Relaxed structures from a DFT study of a Si vacancy near the interface of HfO2 on Si(001)

They can include metastable forms and reference structures, such as a clean host or a free molecule. Learned potentials proposed many of the starting structures, and made any amorphous part.

A periodic cell (H8Hf78O180Si207, charge -2), relaxed in HSE06:
473
Lattice="10.8885 10.8885 0 -10.8885 10.8885 0 -0.3885 -0.5417 31.6355" pbc="T T T"
O -4.305 9.623 0.04
O 6.579 9.623 0.037
O 1.42 9.379 0.173
O 1.418 20.27 0.175
O 1.248 4.163 0.311
O 1.253 15.051 0.323
Si -3.188 8.409 0.419
Si 7.697 8.411 0.418
Si 0.224 10.477 0.416
Si 0.221 21.367 0.413
Si -5.38 10.792 0.544
Si 5.502 10.79 0.54
Si 2.443 3.069 0.575
Si 2.449 13.956 0.583
Si 0.029 5.198 0.671
Si 2.476 8.253 0.719
Si -4.991 15.85 0.748
Si 0.032 16.086 0.675
Si 2.476 19.145 0.719
Si -3.364 14.077 0.806
Si 7.526 14.076 0.804
Si 5.901 15.848 0.75
Si 1.278 1.317 1.707
Si -1.482 9.475 1.732
Si 9.403 9.481 1.73
Si 1.282 12.202 1.713
Si 4.038 4.091 1.945
Si -4.134 6.801 1.912
Si 6.75 6.803 1.908
Si -6.876 9.541 1.906
Si 4.011 9.539 1.907
Si -1.514 4.047 1.977
Si 1.21 6.764 1.975
Si -4.234 12.257 1.974
Si 6.652 12.257 1.969
Si -1.515 14.937 1.978
Si 4.047 14.976 1.956
Si 1.211 17.655 1.978
Si -0.097 2.614 3.189
Si -0.184 8.151 3.24
Si -8.278 10.919 3.207
Si -2.77 10.866 3.184
Si 2.612 10.911 3.215
Si 8.115 10.872 3.185
Si -0.098 13.499 3.189
Si -0.187 19.048 3.236
Si 2.652 5.446 3.285
Si -2.779 5.489 3.332
Si -5.541 8.136 3.254
Si 5.344 8.136 3.255
Si -5.61 13.569 3.346
Si 2.656 16.336 3.285
Si -2.786 16.38 3.328
Si 5.292 13.563 3.359
Si -1.449 1.314 4.601
Si 1.264 4.024 4.56
Si -4.182 4.083 4.632
Si -6.911 6.813 4.646
Si 3.974 6.809 4.646
Si -9.666 9.537 4.553
Si -4.153 9.514 4.563
Si 1.227 9.522 4.559
Si 6.732 9.518 4.561
Si -1.448 12.196 4.6
Si 1.264 14.913 4.554
Si -4.2 14.974 4.618
Si -1.439 6.808 4.695
Si -6.96 12.215 4.668
Si 3.935 12.207 4.675
Si -1.448 17.707 4.685
Si -8.305 8.178 5.946
Si -5.536 10.849 5.947
Si -2.826 13.582 5.939
Si -0.069 16.292 5.947
Si -0.113 -0.026 5.975
Si -2.799 2.702 5.967
Si 2.586 2.708 5.997
Si -5.557 5.428 5.991
Si -0.061 5.397 5.969
Si 5.325 5.428 5.992
Si -2.839 8.168 5.984
Si 2.583 8.159 5.962
Si 8.045 8.179 5.983
Si -0.114 10.847 5.972
Si 5.351 10.837 5.963
Si 2.584 13.59 5.991
Si 1.231 1.343 7.338
Si -1.416 4.048 7.344
Si -4.193 6.796 7.328
Si 6.688 6.807 7.321
Si -6.918 9.508 7.303
Si -1.477 9.502 7.349
Si 3.971 9.482 7.324
Si 9.409 9.518 7.344
Si -4.193 12.224 7.316
Si 1.227 12.22 7.327
Si 6.7 12.228 7.315
Si -1.459 14.946 7.285
Si 3.956 14.954 7.344
Si 1.258 17.672 7.322
Si 3.967 4.058 7.354
Si 1.273 6.759 7.355
Si -2.818 16.322 8.624
Si -2.806 5.428 8.652
Si -5.581 8.135 8.671
Si -0.121 8.119 8.692
Si 5.307 8.11 8.709
Si -8.275 10.877 8.655
Si -2.85 10.857 8.698
Si 2.6 10.853 8.658
Si 8.05 10.883 8.703
Si -5.553 13.576 8.697
Si -0.133 13.584 8.667
Si 5.326 13.577 8.684
Si 2.599 16.316 8.71
Si -0.122 19.028 8.682
Si -0.048 2.714 8.755
Si 2.628 5.406 8.751
Si -4.179 4.083 9.996
Si -9.626 9.511 10.006
Si -4.24 9.484 10.04
Si 1.256 9.486 10.026
Si 6.649 9.514 10.032
Si -6.938 12.205 10.049
Si -1.49 12.241 10.027
Si 3.927 12.214 10.028
Si 1.208 14.941 10.043
Si -4.157 14.982 9.989
Si -1.49 17.659 10.027
Si -1.46 1.36 10.05
Si -1.459 6.743 10.064
Si 4.006 6.726 10.124
Si -6.918 6.786 10.059
Si 1.365 4.012 10.19
Si -0.051 0.018 11.371
Si -2.818 2.759 11.37
Si -5.549 5.394 11.386
Si -0.078 5.399 11.445
Si -2.896 8.083 11.369
Si 2.604 8.125 11.399
Si 8.004 8.129 11.355
Si -8.292 8.16 11.393
Si -5.592 10.856 11.401
Si -0.119 10.867 11.35
Si 5.261 10.856 11.4
Si -2.882 13.584 11.356
Si 2.561 13.564 11.4
Si -0.157 16.29 11.414
Si -5.499 16.217 11.477
Si -8.057 13.574 11.619
Si 9.414 9.511 12.587
Si -1.584 9.554 12.612
Si 6.62 12.322 12.629
Si -4.551 12.547 12.652
Si 3.959 14.916 12.718
Si 1.256 17.65 12.72
Si 1.298 1.33 12.827
Si -1.464 4.06 12.817
Si -4.237 6.732 12.805
Si 1.334 6.723 12.783
Si 6.684 6.776 12.779
Si -6.989 9.517 12.803
Si 3.905 9.489 12.803
Si 1.19 12.223 12.79
Si -1.558 14.951 12.771
Si -6.334 14.673 13.12
Si -3.064 11.062 13.73
Si 8.027 10.937 13.804
Si -0.188 8.161 13.927
Si -0.206 18.998 13.959
Si 2.844 5.298 14.088
Si -5.66 8.086 14.124
Si 5.24 8.077 14.143
Si -0.165 13.618 14.147
Si 5.293 13.583 14.125
Si 2.652 16.283 14.087
Si -0.052 2.731 14.183
Si -2.86 5.377 14.199
Si 2.541 10.87 14.184
Si -2.969 16.228 14.19
Si -8.309 10.865 14.266
Si -4.247 9.639 15.122
Si 6.697 9.6 15.13
Si -1.762 12.265 15.245
Si -4.742 14.9 15.2
Si -1.605 1.327 15.287
Si -1.406 6.795 15.393
Si -9.767 9.39 15.401
Si 1.072 9.471 15.406
Si -1.455 17.608 15.381
Si 1.393 4.099 15.525
Si 3.973 12.196 15.546
Si -6.881 12.253 15.499
Si 1.296 14.964 15.492
Si -4.273 4.028 15.585
Si -6.961 6.715 15.61
Si 3.906 6.747 15.654
Si 8.123 8.339 16.403
Si -2.798 8.379 16.375
Si 10.34 10.578 16.536
Si -0.642 10.666 16.508
Si -3.531 13.25 16.478
Si 1.956 7.67 16.622
Si 1.976 18.483 16.628
Si 0.355 5.876 16.682
Si -5.441 10.883 16.714
Si 5.567 10.877 16.726
Si 0.321 16.743 16.679
Si 7.701 13.177 16.751
Si 2.953 2.905 16.902
Si 2.913 13.855 16.869
Si 5.122 5.185 17.066
Si 5.144 16.088 17.076
O -1.75 9.525 17.172
O 9.18 9.478 17.188
O -3.911 7.677 17.294
O 6.992 7.676 17.32
O -4.336 12.022 17.262
O 6.65 12 17.296
O 4.042 4 17.638
H -2.988 14.116 17.571
O 4.033 14.906 17.555
O -0.299 0.408 18.005
H -2.504 2.832 17.95
H 2.146 8.104 18.025
O -5.877 9.881 17.988
O 5.007 9.91 17.954
O -0.336 11.344 17.986
H 2.172 18.889 18.037
O -0.031 5.427 18.192
O -0.036 16.302 18.195
O 2.355 13.217 18.273
O 2.384 2.373 18.371
O 5.777 5.732 18.484
O -5.152 5.76 18.502
Hf -4.926 8.013 18.983
Hf 5.963 7.998 18.993
Hf -1.692 10.239 19.264
Hf 9.212 10.224 19.277
Hf 0.977 1.389 19.43
O -3.193 8.983 19.398
O 7.694 8.987 19.411
Hf 0.973 12.285 19.414
O -9.233 10.291 19.536
O 1.653 10.306 19.514
O -6.995 7.891 19.572
O 3.892 7.891 19.55
Hf -7.225 9.997 19.689
Hf 3.659 9.997 19.678
O -0.338 2.83 19.764
O -2.319 6.152 19.846
O -0.328 13.733 19.763
O -2.321 17.052 19.845
Hf -0.785 4.856 19.923
O -2.837 11.782 19.861
O 8.064 11.771 19.871
O 4.304 11.95 19.939
Hf -0.797 15.751 19.924
O -6.613 11.954 19.964
O -4.971 13.892 20.041
O 5.942 13.902 20.029
Hf -7.016 14.07 20.105
Hf 3.914 14.06 20.174
O -0.806 8.762 20.282
O -0.801 19.634 20.289
Hf -4.082 4.967 20.419
Hf -4.1 15.851 20.387
O 2.434 4.574 20.475
O 2.459 15.455 20.471
O -2.407 3.778 20.609
O -5.429 9.749 20.632
O 5.455 9.732 20.613
O -2.421 14.663 20.576
O -4.391 7.133 20.712
O 6.494 7.125 20.709
O -0.425 11.276 20.744
Hf -4.68 11.826 20.748
O -0.425 0.374 20.762
Hf 6.225 11.781 20.76
O 4.774 5.075 20.994
O 2.058 12.867 21.036
O 4.791 15.952 21.03
O 2.034 1.969 21.06
Hf 3.307 6.616 21.102
Hf -2.533 7.851 21.146
Hf 3.32 17.507 21.117
Hf -2.532 18.728 21.149
Hf -1.699 2.018 21.339
Hf -1.7 12.912 21.322
Hf 0.821 9.58 21.442
O 0.302 5.267 21.53
Hf -10.058 9.576 21.453
O 0.31 16.161 21.519
O 1.48 7.647 21.554
O -7.975 10.081 21.629
O 2.912 10.079 21.606
O 1.489 18.531 21.567
O -3.29 9.88 21.889
O 7.569 9.904 21.897
O -3.576 12.836 22.155
O 7.3 12.826 22.159
O -6.918 13.808 22.194
O 4.008 13.779 22.216
Hf 1.642 3.801 22.262
O -6.491 7.668 22.313
O 4.387 7.669 22.297
Hf 1.632 14.694 22.251
O -1.783 6.365 22.418
O -4.03 15.851 22.45
O -1.785 17.234 22.415
O -0.253 2.81 22.545
O -4.016 4.96 22.471
O -0.257 13.704 22.534
O -5.654 11.407 22.631
O 5.223 11.374 22.631
Hf -5.214 9.116 22.724
Hf 5.663 9.106 22.729
Hf -7.698 11.79 22.688
Hf 3.177 11.769 22.7
O -0.732 8.737 22.835
O -0.753 19.612 22.826
O 3.011 5.445 22.912
O 3.014 16.318 22.918
Hf 0.128 6.76 22.979
Hf 0.125 17.646 22.98
O -3.51 7.962 23.245
O 7.378 7.959 23.232
O 1.04 10.626 23.249
Hf -5.903 15.417 23.169
Hf 4.997 15.415 23.198
O -9.87 10.602 23.273
O -1.697 11.648 23.404
O 9.186 11.648 23.405
O 2.004 13.138 23.645
O 2.007 2.239 23.661
Hf -2.298 9.746 23.7
Hf 8.584 9.745 23.697
O 0.838 5.04 24.044
Hf -3.089 6.013 24.007
O 0.835 15.926 24.039
Hf -3.099 16.889 23.997
Hf 0.18 1.469 24.068
Hf -4.118 12.388 24.059
Hf 0.178 12.363 24.06
Hf 6.766 12.381 24.066
O 1.61 7.716 24.328
O -4.923 14.135 24.331
O 1.607 18.6 24.33
O -4.264 10.364 24.419
O 6.621 10.361 24.435
O 5.985 14.137 24.358
O -5.191 5.986 24.509
O 5.692 5.983 24.499
O -7.597 10.645 24.453
O 3.288 10.636 24.456
O -5.941 8.575 24.742
O 4.944 8.57 24.738
O -0.985 6.646 24.83
O -0.986 17.53 24.828
Hf 2.593 5.974 24.921
Hf 2.59 16.86 24.922
O 3.637 4.225 25.075
O 3.644 15.113 25.082
O -2.372 4.417 25.204
Hf -9.255 9.585 25.195
Hf 1.631 9.582 25.202
O -2.377 15.299 25.198
O 0.209 2.846 25.526
O 0.211 13.736 25.522
O -5.774 12.248 25.595
O 5.102 12.244 25.586
O -2.076 9.598 25.695
O 8.815 9.599 25.689
Hf -0.414 15.678 25.747
Hf -0.409 4.791 25.75
Hf -6.094 10.281 25.837
Hf 4.797 10.276 25.84
O -10.167 11.292 25.781
O 0.715 11.292 25.77
O -2.934 12.399 25.761
O 7.955 12.399 25.76
O -3.272 17.911 25.84
O -3.271 7.023 25.854
Hf 5.643 7.244 26.095
Hf -5.247 7.252 26.1
Hf -6.552 13.879 26.412
Hf 4.339 13.876 26.421
O 1.382 5.622 26.518
O -7.265 6.798 26.487
O 3.626 6.798 26.488
O 1.38 16.503 26.517
Hf -1.5 18.652 26.546
Hf -1.5 7.764 26.552
O 0.315 8.723 26.689
O -7.833 9.457 26.712
O 3.053 9.456 26.714
O 0.312 19.61 26.686
Hf -3.123 3.288 26.843
Hf -3.121 14.173 26.847
O -4.982 15.063 26.889
O 5.904 15.065 26.897
O -4.697 9.188 27.038
O 6.19 9.182 27.035
Hf 0.454 1.817 27.343
O 2.47 2.683 27.35
O -1.139 3.377 27.347
Hf -2.896 10.763 27.295
Hf 7.993 10.764 27.291
Hf 0.455 12.705 27.339
O -1.137 14.265 27.343
O 2.471 13.57 27.351
O -1.004 5.984 27.503
O -1.007 16.872 27.5
O -1.079 0.474 27.856
O -6.419 11.204 27.934
O 4.473 11.202 27.931
O -1.077 11.364 27.856
O -3.771 12.6 28.035
O 7.114 12.6 28.03
Hf 2.267 6.596 28.087
O -4.851 6.745 28.145
O 6.045 6.741 28.139
Hf 2.265 17.481 28.085
O -1.998 8.885 28.206
O 8.886 8.883 28.201
O -9.474 11.079 28.529
O 1.417 11.081 28.524
O -3.089 4.343 28.725
O 3.633 5.264 28.706
Hf -0.098 9.705 28.68
Hf -7.81 9.883 28.663
Hf 3.082 9.883 28.668
O -3.087 15.229 28.725
O 3.63 16.15 28.707
Hf -0.1 20.59 28.676
O -6.184 13.83 28.753
O 4.703 13.827 28.756
Hf -5.075 4.878 28.886
O 1.63 8.408 28.926
Hf -5.076 15.763 28.883
O 1.628 19.293 28.922
Hf -0.843 4.605 29.02
Hf -0.843 15.492 29.019
O 0.491 2.945 29.089
O -3.942 10.447 29.146
O 6.946 10.445 29.142
O 0.49 13.831 29.088
Hf 2.464 3.585 29.178
O 1.161 5.321 29.175
Hf -4.513 8.496 29.194
Hf 6.379 8.492 29.187
Hf 2.462 14.471 29.181
O 1.159 16.207 29.175
Hf -5.266 12.042 29.272
Hf 5.623 12.041 29.271
O -6.468 8.604 29.373
O 4.423 8.596 29.364
O -3.385 7.396 30.518
O 7.505 7.399 30.517
O -0.633 10.206 30.532
O 10.251 10.2 30.527
O -5.478 4.814 30.818
O -6.214 11.065 30.828
O 4.663 11.055 30.82
O -8.125 13.298 30.754
O 2.765 13.3 30.76
O -5.473 15.703 30.814
O -1.089 5.079 30.931
O -1.084 15.962 30.932
H -3.538 13.166 30.977
H 7.352 13.165 30.974
H 2.731 7.03 31.197
H 2.728 17.92 31.197
